Relaxed structures from a DFT study of gaseous SbH2Cl; name: chlorodihydridoantimony

They can include metastable forms and fragments. An ion may have rearranged or come apart. Learned potentials proposed many of the starting structures.

The neutral form of SbH2Cl (1 Cl, 2 H and 1 Sb atoms, singlet), relaxed in ωB97X-D3(BJ):
4
pbc="F F F"
Sb 0.327 -0.005 0.717
H 0.365 -1.444 -0.194
H -1.371 0.059 0.61
Cl 0.68 1.391 -1.133

The cation of SbH2Cl (1 Cl, 2 H and 1 Sb atoms, charge +1, doublet), relaxed in ωB97X-D3(BJ):
4
pbc="F F F"
Sb 0.303 0.004 1.542
H -0.078 -0.034 -1.538
H -1.284 -0.055 0.935
Cl 1.06 0.085 -0.94

The anion of SbH2Cl (1 Cl, 2 H and 1 Sb atoms, charge -1, doublet), relaxed in ωB97X-D3(BJ):
4
pbc="F F F"
Sb 0.314 -0.127 0.931
H 0.419 -1.451 -0.138
H -1.361 0.039 0.662
Cl 0.628 1.539 -1.455
